Relaxed surfaces of PO4Sb (P4/nmm)

Miller indices refer to the conventional cell with roughly a = 6.3 Å, c = 4.2 Å. A slab's termination, or an adsorbate's site, needn't be the most stable one. Unless it was free, the lattice is the bulk crystal's, which may come from another functional.

A (001) slab (24 O, 6 P and 6 Sb atoms), relaxed in r2SCAN+rVV10 with the first 12 atoms held:
36
Lattice="6.2335 0 0 0 6.2335 0 0 0 24.6549" pbc="T T F"
O 4.675 0.302 11.43
O 4.675 2.814 11.43
O 0.302 4.675 11.43
O 2.814 4.675 11.43
Sb 1.558 1.558 12.264
P 4.675 1.558 12.327
P 1.558 4.675 12.327
Sb 4.675 4.675 12.391
O 3.419 1.558 13.225
O 5.931 1.558 13.225
O 1.558 3.419 13.225
O 1.558 5.931 13.225
O 4.675 0.311 7.115
O 4.675 2.806 7.115
O 0.311 4.675 7.115
O 2.806 4.675 7.115
Sb 1.558 1.558 7.969
P 4.675 1.558 8.023
P 1.558 4.675 8.023
Sb 4.675 4.675 8.056
O 3.421 1.558 8.922
O 5.93 1.558 8.922
O 1.558 3.421 8.922
O 1.558 5.93 8.922
O 4.675 0.304 15.733
O 4.675 2.813 15.733
O 0.304 4.675 15.733
O 2.813 4.675 15.733
Sb 1.558 1.558 16.599
P 4.675 1.558 16.632
P 1.558 4.675 16.632
Sb 4.675 4.675 16.685
O 3.428 1.558 17.54
O 5.922 1.558 17.54
O 1.558 3.428 17.54
O 1.558 5.922 17.54
